Relaxed structures from a DFT study of W at the coincidence interface of Mo(110) with Ti(0001)

They can include metastable forms and reference structures, such as a clean host or a free molecule. Learned potentials proposed many of the starting structures, and made any amorphous part.

A slab (Mo89Ti56W, net moment 15.3 μB), relaxed in r2SCAN with the first 29 atoms held:
146
Lattice="0 7.7175 0 -13.6428 0 0 0 0 33.23" pbc="T T F"
Ti -8.291 3.054 13.339
Ti -9.329 5.986 13.331
Ti -7.268 0.128 13.408
Ti -10.351 1.197 13.42
Ti -13.25 1.734 13.438
Ti -2.464 1.994 13.427
Ti -5.329 2.305 13.435
Ti -11.328 4.028 13.448
Ti -0.557 4.403 13.429
Ti -3.414 4.654 13.423
Ti -6.286 5.035 13.434
Ti -1.513 7.059 13.43
Ti -4.371 7.33 13.424
Ti -12.299 6.763 13.455
Mo -11.559 0.61 15.735
Mo -0.627 0.633 15.671
Mo -8.83 0.688 15.682
Mo -3.367 0.73 15.662
Mo -6.092 0.772 15.713
Mo -12.452 3.169 15.702
Mo -9.736 3.237 15.693
Mo -1.538 3.235 15.662
Mo -7.003 3.317 15.715
Mo -4.283 3.332 15.669
Mo -13.357 5.752 15.683
Mo -10.648 5.784 15.722
Mo -2.453 5.841 15.659
Mo -7.922 5.859 15.689
Mo -5.194 5.923 15.683
Ti -2.847 0.359 6.503
Ti -5.771 0.873 6.512
Ti -8.692 1.441 6.548
Ti -0.887 2.58 6.522
Ti -3.815 3.104 6.498
Ti -6.744 3.628 6.519
Ti -12.584 4.792 6.544
Ti -1.868 5.328 6.512
Ti -4.792 5.845 6.505
Ti -7.72 6.391 6.531
Ti -13.558 7.548 6.533
Ti -11.606 2.026 6.558
Ti -9.655 4.21 6.571
Ti -10.627 6.978 6.573
Ti -7.359 0.36 8.717
Ti -13.221 1.529 8.728
Ti -2.489 2.043 8.695
Ti -5.396 2.561 8.69
Ti -8.325 3.126 8.737
Ti -11.281 3.741 8.742
Ti -0.55 4.278 8.715
Ti -3.461 4.781 8.697
Ti -6.381 5.318 8.698
Ti -12.252 6.496 8.735
Ti -1.523 7.02 8.701
Ti -4.431 7.526 8.696
Ti -10.294 0.981 8.756
Ti -9.306 5.916 8.755
Ti -2.871 0.363 11.104
Ti -5.747 0.804 11.102
Ti -0.941 2.642 11.117
Ti -3.835 3.071 11.105
Ti -6.679 3.533 11.102
Ti -9.682 4.142 11.144
Ti -1.906 5.369 11.108
Ti -4.793 5.792 11.104
Ti -7.64 6.267 11.125
Ti -13.61 7.619 11.134
Ti -8.655 1.309 11.153
Ti -11.661 2.094 11.158
Ti -12.625 4.871 11.15
Ti -10.697 7 11.151
Mo -10.629 1.949 17.926
Mo -13.37 1.958 17.888
Mo -7.923 1.991 17.935
Mo -5.19 1.994 17.885
Mo -2.457 1.977 17.866
Mo -11.542 4.519 17.91
Mo -8.825 4.549 17.943
Mo -0.636 4.533 17.875
Mo -6.104 4.572 17.895
Mo -3.369 4.557 17.866
Mo -12.458 7.097 17.902
Mo -9.724 7.104 17.941
Mo -7.016 7.144 17.913
Mo -4.278 7.135 17.874
Mo -1.547 7.113 17.869
Mo -11.557 0.685 20.131
Mo -8.821 0.688 20.138
Mo -6.088 0.692 20.123
Mo -3.365 0.693 20.107
Mo -0.641 0.682 20.112
Mo -12.465 3.253 20.123
Mo -9.735 3.263 20.139
Mo -6.996 3.261 20.131
Mo -4.274 3.27 20.111
Mo -1.551 3.259 20.107
Mo -13.374 5.824 20.117
Mo -10.648 5.833 20.137
Mo -7.906 5.832 20.136
Mo -5.181 5.841 20.115
Mo -2.457 5.835 20.106
Mo -13.375 1.975 22.349
Mo -2.456 1.975 22.341
Mo -3.364 4.548 22.344
Mo -0.64 4.548 22.347
Mo -4.273 7.119 22.347
Mo -1.549 7.119 22.345
Mo -10.644 1.974 22.362
Mo -7.911 1.975 22.361
Mo -5.181 1.976 22.35
Mo -11.555 4.546 22.36
Mo -8.822 4.547 22.361
Mo -6.091 4.548 22.357
Mo -12.466 7.119 22.356
Mo -9.732 7.119 22.362
Mo -7.001 7.121 22.36
Mo -11.556 0.69 24.596
Mo -8.822 0.688 24.6
Mo -6.09 0.688 24.595
Mo -3.365 0.688 24.581
Mo -0.639 0.687 24.589
Mo -12.465 3.261 24.595
Mo -9.734 3.261 24.599
Mo -7 3.26 24.597
Mo -4.274 3.263 24.589
Mo -1.548 3.261 24.581
Mo -13.374 5.835 24.592
Mo -10.646 5.834 24.597
Mo -7.91 5.834 24.599
Mo -5.181 5.832 24.592
Mo -2.457 5.834 24.588
Mo -13.382 1.974 26.725
Mo -10.644 1.976 26.719
Mo -7.913 1.974 26.719
Mo -5.174 1.975 26.725
W -2.456 1.975 26.702
Mo -11.558 4.549 26.722
Mo -8.823 4.549 26.718
Mo -3.365 4.542 26.726
Mo -0.647 4.539 26.723
Mo -6.09 4.551 26.718
Mo -12.466 7.116 26.719
Mo -9.733 7.12 26.719
Mo -6.998 7.118 26.722
Mo -4.265 7.129 26.723
Mo -1.547 7.125 26.725

A slab (Mo90Ti56W, net moment 11.4 μB), relaxed in r2SCAN with the first 29 atoms held:
147
Lattice="0 7.7175 0 -13.6428 0 0 0 0 33.23" pbc="T T F"
Ti -8.291 3.054 13.339
Ti -9.329 5.986 13.331
Ti -7.268 0.128 13.408
Ti -10.351 1.197 13.42
Ti -13.25 1.734 13.438
Ti -2.464 1.994 13.427
Ti -5.329 2.305 13.435
Ti -11.328 4.028 13.448
Ti -0.557 4.403 13.429
Ti -3.414 4.654 13.423
Ti -6.286 5.035 13.434
Ti -1.513 7.059 13.43
Ti -4.371 7.33 13.424
Ti -12.299 6.763 13.455
Mo -11.559 0.61 15.735
Mo -0.627 0.633 15.671
Mo -8.83 0.688 15.682
Mo -3.367 0.73 15.662
Mo -6.092 0.772 15.713
Mo -12.452 3.169 15.702
Mo -9.736 3.237 15.693
Mo -1.538 3.235 15.662
Mo -7.003 3.317 15.715
Mo -4.283 3.332 15.669
Mo -13.357 5.752 15.683
Mo -10.648 5.784 15.722
Mo -2.453 5.841 15.659
Mo -7.922 5.859 15.689
Mo -5.194 5.923 15.683
W -10.569 5.225 6.329
Ti -0.162 0.159 6.429
Ti -11.643 2.573 6.388
Ti -13.006 5.259 6.429
Ti -7.906 6.245 6.397
Ti -2.954 0.415 6.458
Ti -0.904 2.778 6.539
Ti -3.844 3.099 6.478
Ti -6.637 3.421 6.513
Ti -11.056 7.609 6.458
Ti -5.748 0.791 6.575
Ti -8.566 1.143 6.577
Ti -2.123 5.43 6.574
Ti -4.973 5.784 6.607
Ti -9.161 3.69 7.251
Ti -13.156 1.621 8.694
Ti -2.444 2.025 8.664
Ti -11.474 3.941 8.744
Ti -0.621 4.353 8.74
Ti -6.627 5.139 8.722
Ti -9.445 6.225 8.676
Ti -12.256 6.648 8.703
Ti -1.485 7.073 8.688
Ti -4.336 7.428 8.725
Ti -7.227 0.105 8.774
Ti -10.338 1.264 8.767
Ti -5.268 2.472 8.761
Ti -3.545 4.676 8.759
Ti -8.039 2.78 9.167
Ti -9.75 4.202 11.014
Ti -2.879 0.382 11.105
Ti -5.762 0.781 11.106
Ti -11.678 2.158 11.134
Ti -0.941 2.676 11.109
Ti -3.785 3.045 11.127
Ti -12.683 4.936 11.132
Ti -1.946 5.42 11.112
Ti -4.852 5.786 11.077
Ti -7.65 6.153 11.138
Ti -10.778 7.047 11.119
Ti -13.633 7.667 11.115
Ti -8.665 1.136 11.197
Ti -6.537 3.498 11.184
Mo -10.629 1.949 17.925
Mo -13.37 1.957 17.889
Mo -7.923 1.992 17.934
Mo -5.189 1.994 17.886
Mo -2.457 1.976 17.866
Mo -11.543 4.519 17.911
Mo -8.824 4.549 17.944
Mo -0.636 4.532 17.875
Mo -6.103 4.572 17.896
Mo -3.369 4.557 17.866
Mo -12.459 7.097 17.902
Mo -9.724 7.104 17.941
Mo -7.015 7.145 17.914
Mo -4.278 7.134 17.874
Mo -1.547 7.112 17.87
Mo -11.558 0.685 20.131
Mo -8.821 0.688 20.137
Mo -6.088 0.692 20.123
Mo -3.365 0.694 20.108
Mo -0.643 0.682 20.112
Mo -12.466 3.253 20.123
Mo -9.736 3.263 20.138
Mo -6.995 3.261 20.131
Mo -4.273 3.269 20.111
Mo -1.551 3.259 20.108
Mo -13.375 5.824 20.117
Mo -10.648 5.834 20.136
Mo -7.907 5.832 20.135
Mo -5.181 5.84 20.116
Mo -2.458 5.835 20.106
Mo -2.457 1.975 22.346
Mo -3.364 4.548 22.345
Mo -0.642 4.547 22.347
Mo -4.273 7.12 22.347
Mo -1.55 7.12 22.346
Mo -13.376 1.975 22.35
Mo -10.644 1.974 22.361
Mo -7.912 1.975 22.36
Mo -5.181 1.975 22.352
Mo -11.555 4.546 22.359
Mo -8.822 4.547 22.36
Mo -6.091 4.548 22.356
Mo -12.466 7.12 22.355
Mo -9.733 7.119 22.361
Mo -7.001 7.121 22.359
Mo -11.556 0.689 24.595
Mo -8.823 0.689 24.599
Mo -6.09 0.688 24.594
Mo -3.365 0.689 24.588
Mo -0.64 0.689 24.589
Mo -12.466 3.262 24.593
Mo -9.734 3.261 24.599
Mo -7 3.261 24.596
Mo -4.273 3.261 24.59
Mo -1.549 3.261 24.587
Mo -13.374 5.834 24.591
Mo -10.645 5.834 24.597
Mo -7.911 5.834 24.598
Mo -5.181 5.833 24.592
Mo -2.457 5.834 24.587
Mo -13.375 1.978 26.718
Mo -10.645 1.978 26.72
Mo -7.912 1.972 26.719
Mo -5.181 1.972 26.718
Mo -2.456 1.975 26.718
Mo -8.823 4.547 26.719
Mo -6.091 4.544 26.719
Mo -3.364 4.546 26.718
Mo -11.556 4.551 26.72
Mo -0.641 4.551 26.718
Mo -12.466 7.123 26.719
Mo -9.734 7.122 26.719
Mo -7.001 7.117 26.719
Mo -4.272 7.117 26.718
Mo -1.549 7.122 26.718

A slab (Mo90Ti56W, net moment 15.3 μB), relaxed in r2SCAN with the first 29 atoms held:
147
Lattice="0 7.7175 0 -13.6428 0 0 0 0 33.23" pbc="T T F"
Ti -8.291 3.054 13.339
Ti -9.329 5.986 13.331
Ti -7.268 0.128 13.408
Ti -10.351 1.197 13.42
Ti -13.25 1.734 13.438
Ti -2.464 1.994 13.427
Ti -5.329 2.305 13.435
Ti -11.328 4.028 13.448
Ti -0.557 4.403 13.429
Ti -3.414 4.654 13.423
Ti -6.286 5.035 13.434
Ti -1.513 7.059 13.43
Ti -4.371 7.33 13.424
Ti -12.299 6.763 13.455
Mo -11.559 0.61 15.735
Mo -0.627 0.633 15.671
Mo -8.83 0.688 15.682
Mo -3.367 0.73 15.662
Mo -6.092 0.772 15.713
Mo -12.452 3.169 15.702
Mo -9.736 3.237 15.693
Mo -1.538 3.235 15.662
Mo -7.003 3.317 15.715
Mo -4.283 3.332 15.669
Mo -13.357 5.752 15.683
Mo -10.648 5.784 15.722
Mo -2.453 5.841 15.659
Mo -7.922 5.859 15.689
Mo -5.194 5.923 15.683
Ti -2.842 0.355 6.502
Ti -5.766 0.87 6.511
Ti -8.686 1.437 6.548
Ti -0.882 2.576 6.521
Ti -3.811 3.099 6.498
Ti -6.74 3.625 6.518
Ti -12.579 4.788 6.543
Ti -1.863 5.324 6.511
Ti -4.787 5.841 6.505
Ti -7.716 6.389 6.53
Ti -13.553 7.544 6.532
Ti -11.602 2.022 6.557
Ti -9.651 4.206 6.569
Ti -10.623 6.975 6.571
Ti -7.355 0.357 8.717
Ti -13.216 1.525 8.727
Ti -2.485 2.038 8.695
Ti -5.393 2.558 8.69
Ti -8.321 3.122 8.737
Ti -11.277 3.737 8.742
Ti -0.546 4.274 8.714
Ti -3.457 4.777 8.697
Ti -6.377 5.314 8.698
Ti -12.248 6.492 8.734
Ti -1.52 7.016 8.701
Ti -4.427 7.524 8.695
Ti -10.29 0.976 8.755
Ti -9.303 5.912 8.754
Ti -2.869 0.362 11.104
Ti -5.746 0.803 11.102
Ti -0.938 2.64 11.117
Ti -3.833 3.07 11.105
Ti -6.677 3.531 11.102
Ti -9.681 4.141 11.144
Ti -12.622 4.869 11.15
Ti -1.904 5.367 11.108
Ti -4.791 5.79 11.104
Ti -7.638 6.265 11.126
Ti -13.608 7.617 11.134
Ti -8.654 1.308 11.153
Ti -11.659 2.092 11.157
Ti -10.695 6.998 11.151
Mo -10.629 1.95 17.924
Mo -13.369 1.958 17.887
Mo -7.924 1.991 17.933
Mo -5.189 1.994 17.884
Mo -2.458 1.978 17.865
Mo -11.542 4.519 17.91
Mo -8.827 4.55 17.942
Mo -0.636 4.533 17.875
Mo -6.106 4.572 17.898
Mo -3.369 4.558 17.867
Mo -12.458 7.096 17.901
Mo -9.724 7.104 17.941
Mo -7.016 7.143 17.913
Mo -4.278 7.134 17.875
Mo -1.546 7.113 17.871
Mo -11.562 0.685 20.133
Mo -8.821 0.689 20.139
Mo -6.088 0.696 20.125
Mo -3.367 0.695 20.108
Mo -0.648 0.679 20.105
Mo -12.467 3.254 20.125
Mo -9.732 3.264 20.14
Mo -6.991 3.267 20.124
Mo -4.272 3.27 20.111
Mo -1.551 3.256 20.109
Mo -13.376 5.822 20.118
Mo -10.649 5.834 20.137
Mo -7.907 5.834 20.137
Mo -5.179 5.843 20.117
Mo -2.461 5.834 20.107
Mo -2.453 1.974 22.349
Mo -3.365 4.549 22.345
Mo -0.647 4.553 22.342
Mo -4.274 7.12 22.347
Mo -1.55 7.123 22.344
Mo -13.374 1.979 22.355
Mo -10.645 1.974 22.351
Mo -7.914 1.972 22.365
Mo -5.186 1.978 22.355
Mo -11.558 4.544 22.353
Mo -8.82 4.546 22.361
Mo -6.092 4.547 22.355
Mo -12.469 7.122 22.355
Mo -9.73 7.122 22.355
Mo -6.996 7.116 22.355
Mo -11.544 0.694 24.589
Mo -8.801 0.725 24.561
Mo -6.087 0.689 24.595
Mo -3.362 0.689 24.59
Mo -0.632 0.671 24.602
Mo -12.489 3.23 24.556
Mo -9.747 3.257 24.593
Mo -7.01 3.281 24.608
Mo -4.278 3.262 24.592
Mo -1.554 3.262 24.588
Mo -13.382 5.825 24.587
Mo -10.646 5.835 24.561
Mo -7.905 5.846 24.594
Mo -5.182 5.836 24.59
Mo -2.458 5.833 24.585
Mo -13.367 1.98 26.698
Mo -10.645 1.979 26.744
Mo -7.921 1.974 26.698
Mo -5.18 1.974 26.716
Mo -2.46 1.974 26.716
Mo -11.565 4.537 26.732
Mo -6.099 4.545 26.734
Mo -3.371 4.546 26.721
Mo -0.672 4.573 26.731
Mo -9.725 7.135 26.732
Mo -6.972 7.095 26.733
Mo -4.266 7.118 26.721
Mo -1.544 7.124 26.733
Mo -12.438 7.089 26.849
Mo -8.852 4.583 26.852
W -10.644 5.837 28.534

A slab (Mo90Ti56W, net moment 9.9 μB), relaxed in r2SCAN with the first 29 atoms held:
147
Lattice="0 7.7175 0 -13.6428 0 0 0 0 33.23" pbc="T T F"
Ti -8.291 3.054 13.339
Ti -9.329 5.986 13.331
Ti -7.268 0.128 13.408
Ti -10.351 1.197 13.42
Ti -13.25 1.734 13.438
Ti -2.464 1.994 13.427
Ti -5.329 2.305 13.435
Ti -11.328 4.028 13.448
Ti -0.557 4.403 13.429
Ti -3.414 4.654 13.423
Ti -6.286 5.035 13.434
Ti -1.513 7.059 13.43
Ti -4.371 7.33 13.424
Ti -12.299 6.763 13.455
Mo -11.559 0.61 15.735
Mo -0.627 0.633 15.671
Mo -8.83 0.688 15.682
Mo -3.367 0.73 15.662
Mo -6.092 0.772 15.713
Mo -12.452 3.169 15.702
Mo -9.736 3.237 15.693
Mo -1.538 3.235 15.662
Mo -7.003 3.317 15.715
Mo -4.283 3.332 15.669
Mo -13.357 5.752 15.683
Mo -10.648 5.784 15.722
Mo -2.453 5.841 15.659
Mo -7.922 5.859 15.689
Mo -5.194 5.923 15.683
W -10.305 5.524 4.999
Ti -6.766 3.618 6.447
Ti -2.876 0.362 6.475
Ti -5.826 0.839 6.544
Ti -8.713 1.44 6.482
Ti -11.574 2.134 6.509
Ti -0.865 2.546 6.525
Ti -3.806 3.103 6.454
Ti -12.443 4.855 6.499
Ti -1.849 5.351 6.492
Ti -4.845 5.84 6.487
Ti -7.953 6.308 6.484
Ti -13.478 7.522 6.465
Ti -9.654 4.2 6.914
Ti -10.623 6.992 6.905
Ti -7.439 0.296 8.697
Ti -13.185 1.477 8.696
Ti -2.511 2.047 8.674
Ti -5.38 2.579 8.652
Ti -0.557 4.274 8.678
Ti -3.472 4.777 8.655
Ti -6.43 5.308 8.652
Ti -1.526 7.06 8.656
Ti -4.437 7.502 8.686
Ti -10.29 1.17 8.828
Ti -8.187 3.02 8.809
Ti -12.388 6.483 8.841
Ti -11.42 3.76 8.878
Ti -9.24 5.924 9.052
Ti -2.886 0.366 11.1
Ti -5.752 0.815 11.084
Ti -0.951 2.648 11.102
Ti -3.83 3.073 11.099
Ti -6.656 3.534 11.1
Ti -9.688 4.041 11.135
Ti -1.916 5.376 11.089
Ti -4.782 5.778 11.099
Ti -10.773 7.029 11.135
Ti -0.028 7.632 11.139
Ti -8.628 1.241 11.157
Ti -11.728 2.091 11.167
Ti -12.666 4.884 11.169
Ti -7.556 6.253 11.158
Mo -10.629 1.949 17.925
Mo -13.37 1.957 17.889
Mo -7.923 1.991 17.934
Mo -5.19 1.994 17.885
Mo -2.458 1.976 17.866
Mo -11.543 4.519 17.91
Mo -8.825 4.548 17.943
Mo -0.636 4.532 17.875
Mo -6.104 4.572 17.895
Mo -3.369 4.557 17.866
Mo -12.459 7.097 17.902
Mo -9.724 7.103 17.941
Mo -7.016 7.144 17.914
Mo -4.279 7.134 17.874
Mo -1.547 7.112 17.869
Mo -11.558 0.684 20.131
Mo -8.821 0.688 20.137
Mo -6.088 0.691 20.123
Mo -3.365 0.693 20.108
Mo -0.643 0.682 20.112
Mo -12.466 3.253 20.123
Mo -9.736 3.262 20.138
Mo -6.996 3.261 20.131
Mo -4.273 3.269 20.111
Mo -1.551 3.259 20.108
Mo -13.375 5.823 20.117
Mo -10.649 5.833 20.136
Mo -7.907 5.831 20.135
Mo -5.181 5.84 20.115
Mo -2.458 5.835 20.106
Mo -2.457 1.975 22.345
Mo -3.365 4.547 22.345
Mo -0.642 4.547 22.347
Mo -4.273 7.12 22.347
Mo -1.55 7.119 22.346
Mo -13.376 1.975 22.35
Mo -10.644 1.973 22.361
Mo -7.912 1.975 22.36
Mo -5.182 1.975 22.352
Mo -11.556 4.546 22.359
Mo -8.823 4.547 22.36
Mo -6.092 4.548 22.356
Mo -12.466 7.119 22.355
Mo -9.733 7.118 22.361
Mo -7.002 7.12 22.359
Mo -11.557 0.689 24.595
Mo -8.823 0.688 24.599
Mo -6.091 0.687 24.594
Mo -3.365 0.688 24.588
Mo -0.641 0.688 24.589
Mo -12.466 3.261 24.593
Mo -9.735 3.26 24.598
Mo -7.001 3.26 24.596
Mo -4.274 3.26 24.59
Mo -1.55 3.261 24.587
Mo -13.375 5.833 24.591
Mo -10.646 5.833 24.597
Mo -7.912 5.833 24.598
Mo -5.182 5.832 24.592
Mo -2.457 5.833 24.587
Mo -13.376 1.977 26.718
Mo -10.646 1.977 26.719
Mo -7.912 1.972 26.719
Mo -5.182 1.971 26.718
Mo -2.457 1.974 26.717
Mo -11.556 4.55 26.719
Mo -8.824 4.546 26.719
Mo -6.092 4.543 26.719
Mo -3.365 4.545 26.718
Mo -0.642 4.55 26.718
Mo -12.466 7.122 26.719
Mo -9.735 7.121 26.719
Mo -7.002 7.116 26.719
Mo -4.273 7.116 26.718
Mo -1.55 7.121 26.718

A slab (Mo90Ti56W, net moment 9.9 μB), relaxed in r2SCAN with the first 29 atoms held:
147
Lattice="0 7.7175 0 -13.6428 0 0 0 0 33.23" pbc="T T F"
Ti -8.291 3.054 13.339
Ti -9.329 5.986 13.331
Ti -7.268 0.128 13.408
Ti -10.351 1.197 13.42
Ti -13.25 1.734 13.438
Ti -2.464 1.994 13.427
Ti -5.329 2.305 13.435
Ti -11.328 4.028 13.448
Ti -0.557 4.403 13.429
Ti -3.414 4.654 13.423
Ti -6.286 5.035 13.434
Ti -1.513 7.059 13.43
Ti -4.371 7.33 13.424
Ti -12.299 6.763 13.455
Mo -11.559 0.61 15.735
Mo -0.627 0.633 15.671
Mo -8.83 0.688 15.682
Mo -3.367 0.73 15.662
Mo -6.092 0.772 15.713
Mo -12.452 3.169 15.702
Mo -9.736 3.237 15.693
Mo -1.538 3.235 15.662
Mo -7.003 3.317 15.715
Mo -4.283 3.332 15.669
Mo -13.357 5.752 15.683
Mo -10.648 5.784 15.722
Mo -2.453 5.841 15.659
Mo -7.922 5.859 15.689
Mo -5.194 5.923 15.683
W -8.563 4.107 4.993
Ti -3.809 3.11 6.444
Ti -2.858 0.37 6.499
Ti -5.757 0.851 6.455
Ti -8.704 1.658 6.491
Ti -11.608 2.064 6.477
Ti -0.86 2.583 6.526
Ti -12.6 4.82 6.496
Ti -1.931 5.34 6.5
Ti -4.877 5.822 6.465
Ti -7.8 6.254 6.507
Ti -10.534 6.951 6.53
Ti -13.53 7.535 6.526
Ti -6.8 3.615 6.695
Ti -9.722 4.219 7.026
Ti -7.373 0.385 8.649
Ti -10.313 1.073 8.711
Ti -13.22 1.504 8.716
Ti -2.495 2.062 8.671
Ti -5.322 2.512 8.698
Ti -0.591 4.32 8.691
Ti -3.532 4.767 8.67
Ti -12.188 6.483 8.7
Ti -1.523 7.022 8.681
Ti -4.437 7.492 8.675
Ti -11.486 3.71 8.84
Ti -6.403 5.361 8.762
Ti -9.309 6.074 8.942
Ti -8.26 3.053 9.026
Ti -2.87 0.378 11.094
Ti -5.771 0.804 11.075
Ti -0.932 2.65 11.102
Ti -3.81 3.061 11.104
Ti -6.595 3.532 11.125
Ti -9.75 4.165 11.113
Ti -1.928 5.373 11.107
Ti -4.773 5.793 11.112
Ti -13.635 7.611 11.129
Ti -8.668 1.207 11.154
Ti -11.669 2.094 11.157
Ti -12.667 4.891 11.152
Ti -7.588 6.242 11.154
Ti -10.777 7.047 11.161
Mo -10.629 1.949 17.925
Mo -13.37 1.957 17.889
Mo -7.923 1.991 17.934
Mo -5.19 1.994 17.886
Mo -2.457 1.977 17.867
Mo -11.543 4.519 17.91
Mo -8.824 4.548 17.943
Mo -0.636 4.533 17.875
Mo -6.104 4.572 17.896
Mo -3.369 4.557 17.866
Mo -12.459 7.097 17.902
Mo -9.724 7.103 17.941
Mo -7.016 7.144 17.913
Mo -4.279 7.134 17.874
Mo -1.548 7.112 17.869
Mo -11.558 0.684 20.131
Mo -8.821 0.688 20.137
Mo -6.088 0.691 20.123
Mo -3.365 0.694 20.108
Mo -0.643 0.682 20.112
Mo -12.466 3.253 20.123
Mo -9.736 3.262 20.138
Mo -6.996 3.261 20.131
Mo -4.273 3.269 20.111
Mo -1.551 3.259 20.108
Mo -13.375 5.824 20.117
Mo -10.649 5.833 20.136
Mo -7.907 5.832 20.135
Mo -5.181 5.841 20.115
Mo -2.458 5.835 20.106
Mo -2.457 1.975 22.345
Mo -3.365 4.547 22.345
Mo -0.642 4.547 22.347
Mo -4.273 7.12 22.347
Mo -1.55 7.12 22.346
Mo -13.376 1.975 22.35
Mo -10.644 1.974 22.361
Mo -7.912 1.975 22.36
Mo -5.181 1.975 22.352
Mo -11.555 4.546 22.359
Mo -8.822 4.547 22.36
Mo -6.091 4.548 22.356
Mo -12.466 7.119 22.355
Mo -9.733 7.119 22.361
Mo -7.002 7.12 22.359
Mo -11.556 0.689 24.595
Mo -8.823 0.688 24.599
Mo -6.09 0.688 24.594
Mo -3.365 0.689 24.588
Mo -0.641 0.689 24.589
Mo -12.466 3.262 24.593
Mo -9.734 3.261 24.598
Mo -7.001 3.261 24.596
Mo -4.273 3.261 24.59
Mo -1.549 3.261 24.587
Mo -13.375 5.834 24.591
Mo -10.646 5.834 24.597
Mo -7.912 5.834 24.598
Mo -5.182 5.833 24.592
Mo -2.457 5.834 24.587
Mo -13.375 1.978 26.718
Mo -10.645 1.978 26.719
Mo -7.912 1.972 26.719
Mo -5.182 1.972 26.718
Mo -2.457 1.975 26.717
Mo -8.823 4.547 26.719
Mo -6.091 4.544 26.719
Mo -3.364 4.546 26.718
Mo -11.556 4.55 26.719
Mo -0.641 4.55 26.718
Mo -12.466 7.123 26.719
Mo -9.734 7.122 26.719
Mo -7.001 7.117 26.719
Mo -4.272 7.117 26.718
Mo -1.549 7.121 26.718

A slab (Mo90Ti56W, net moment 10.1 μB), relaxed in r2SCAN with the first 29 atoms held:
147
Lattice="0 7.7175 0 -13.6428 0 0 0 0 33.23" pbc="T T F"
Ti -8.291 3.054 13.339
Ti -9.329 5.986 13.331
Ti -7.268 0.128 13.408
Ti -10.351 1.197 13.42
Ti -13.25 1.734 13.438
Ti -2.464 1.994 13.427
Ti -5.329 2.305 13.435
Ti -11.328 4.028 13.448
Ti -0.557 4.403 13.429
Ti -3.414 4.654 13.423
Ti -6.286 5.035 13.434
Ti -1.513 7.059 13.43
Ti -4.371 7.33 13.424
Ti -12.299 6.763 13.455
Mo -11.559 0.61 15.735
Mo -0.627 0.633 15.671
Mo -8.83 0.688 15.682
Mo -3.367 0.73 15.662
Mo -6.092 0.772 15.713
Mo -12.452 3.169 15.702
Mo -9.736 3.237 15.693
Mo -1.538 3.235 15.662
Mo -7.003 3.317 15.715
Mo -4.283 3.332 15.669
Mo -13.357 5.752 15.683
Mo -10.648 5.784 15.722
Mo -2.453 5.841 15.659
Mo -7.922 5.859 15.689
Mo -5.194 5.923 15.683
W -11.242 0.167 4.998
Ti -12.495 4.949 6.445
Ti -2.845 0.393 6.479
Ti -5.844 0.869 6.514
Ti -8.923 1.337 6.461
Ti -0.821 2.568 6.464
Ti -3.834 3.109 6.469
Ti -6.767 3.596 6.525
Ti -9.651 4.208 6.511
Ti -1.846 5.321 6.51
Ti -4.778 5.849 6.458
Ti -7.756 6.371 6.463
Ti -13.424 7.587 6.514
Ti -11.598 1.993 6.721
Ti -10.6 6.945 7.035
Ti -7.465 0.345 8.669
Ti -2.476 2.084 8.654
Ti -5.39 2.548 8.683
Ti -8.338 3.061 8.694
Ti -0.502 4.246 8.659
Ti -3.475 4.789 8.672
Ti -6.356 5.341 8.655
Ti -1.546 7.045 8.671
Ti -4.444 7.523 8.659
Ti -13.283 1.527 8.796
Ti -11.29 3.889 8.753
Ti -9.162 5.793 8.883
Ti -12.427 6.485 8.9
Ti -10.277 1.112 9.013
Ti -2.887 0.375 11.089
Ti -5.751 0.792 11.088
Ti -0.99 2.656 11.117
Ti -3.846 3.073 11.103
Ti -6.689 3.546 11.087
Ti -9.665 4.05 11.138
Ti -1.899 5.382 11.088
Ti -4.779 5.79 11.1
Ti -7.597 6.262 11.133
Ti -10.707 6.948 11.111
Ti -8.581 1.291 11.171
Ti -11.748 2.129 11.168
Ti -12.667 4.859 11.161
Ti -0.013 7.646 11.155
Mo -10.629 1.949 17.926
Mo -13.37 1.958 17.888
Mo -7.923 1.991 17.934
Mo -5.19 1.994 17.885
Mo -2.458 1.977 17.867
Mo -11.542 4.519 17.909
Mo -8.825 4.548 17.943
Mo -0.636 4.532 17.875
Mo -6.104 4.572 17.895
Mo -3.369 4.558 17.866
Mo -12.46 7.097 17.903
Mo -9.724 7.103 17.941
Mo -7.016 7.144 17.914
Mo -4.279 7.134 17.875
Mo -1.547 7.113 17.869
Mo -11.558 0.685 20.131
Mo -8.821 0.688 20.137
Mo -6.088 0.692 20.123
Mo -3.365 0.694 20.108
Mo -0.643 0.682 20.112
Mo -12.466 3.253 20.123
Mo -9.736 3.263 20.138
Mo -6.996 3.261 20.131
Mo -4.273 3.27 20.111
Mo -1.551 3.259 20.108
Mo -13.375 5.824 20.117
Mo -10.648 5.833 20.136
Mo -7.907 5.832 20.136
Mo -5.181 5.841 20.115
Mo -2.457 5.835 20.105
Mo -2.457 1.975 22.346
Mo -3.365 4.548 22.345
Mo -0.642 4.548 22.347
Mo -4.273 7.12 22.347
Mo -1.55 7.12 22.346
Mo -13.376 1.975 22.35
Mo -10.644 1.974 22.361
Mo -7.912 1.975 22.36
Mo -5.181 1.975 22.352
Mo -11.555 4.547 22.36
Mo -8.822 4.547 22.36
Mo -6.091 4.548 22.356
Mo -12.466 7.12 22.355
Mo -9.733 7.119 22.361
Mo -7.002 7.121 22.359
Mo -11.556 0.69 24.595
Mo -8.823 0.689 24.599
Mo -6.09 0.688 24.594
Mo -3.365 0.689 24.588
Mo -0.641 0.689 24.589
Mo -12.466 3.262 24.593
Mo -9.734 3.261 24.598
Mo -7 3.261 24.596
Mo -4.273 3.261 24.59
Mo -1.549 3.261 24.587
Mo -13.375 5.834 24.591
Mo -10.646 5.834 24.597
Mo -7.912 5.834 24.598
Mo -5.182 5.833 24.592
Mo -2.457 5.834 24.587
Mo -13.375 1.978 26.719
Mo -10.646 1.978 26.72
Mo -7.912 1.972 26.719
Mo -5.182 1.972 26.718
Mo -2.457 1.975 26.718
Mo -8.823 4.547 26.719
Mo -6.091 4.544 26.719
Mo -3.364 4.546 26.718
Mo -11.556 4.551 26.719
Mo -0.641 4.551 26.718
Mo -12.466 7.123 26.719
Mo -9.734 7.122 26.719
Mo -7.001 7.117 26.719
Mo -4.272 7.117 26.718
Mo -1.549 7.122 26.718
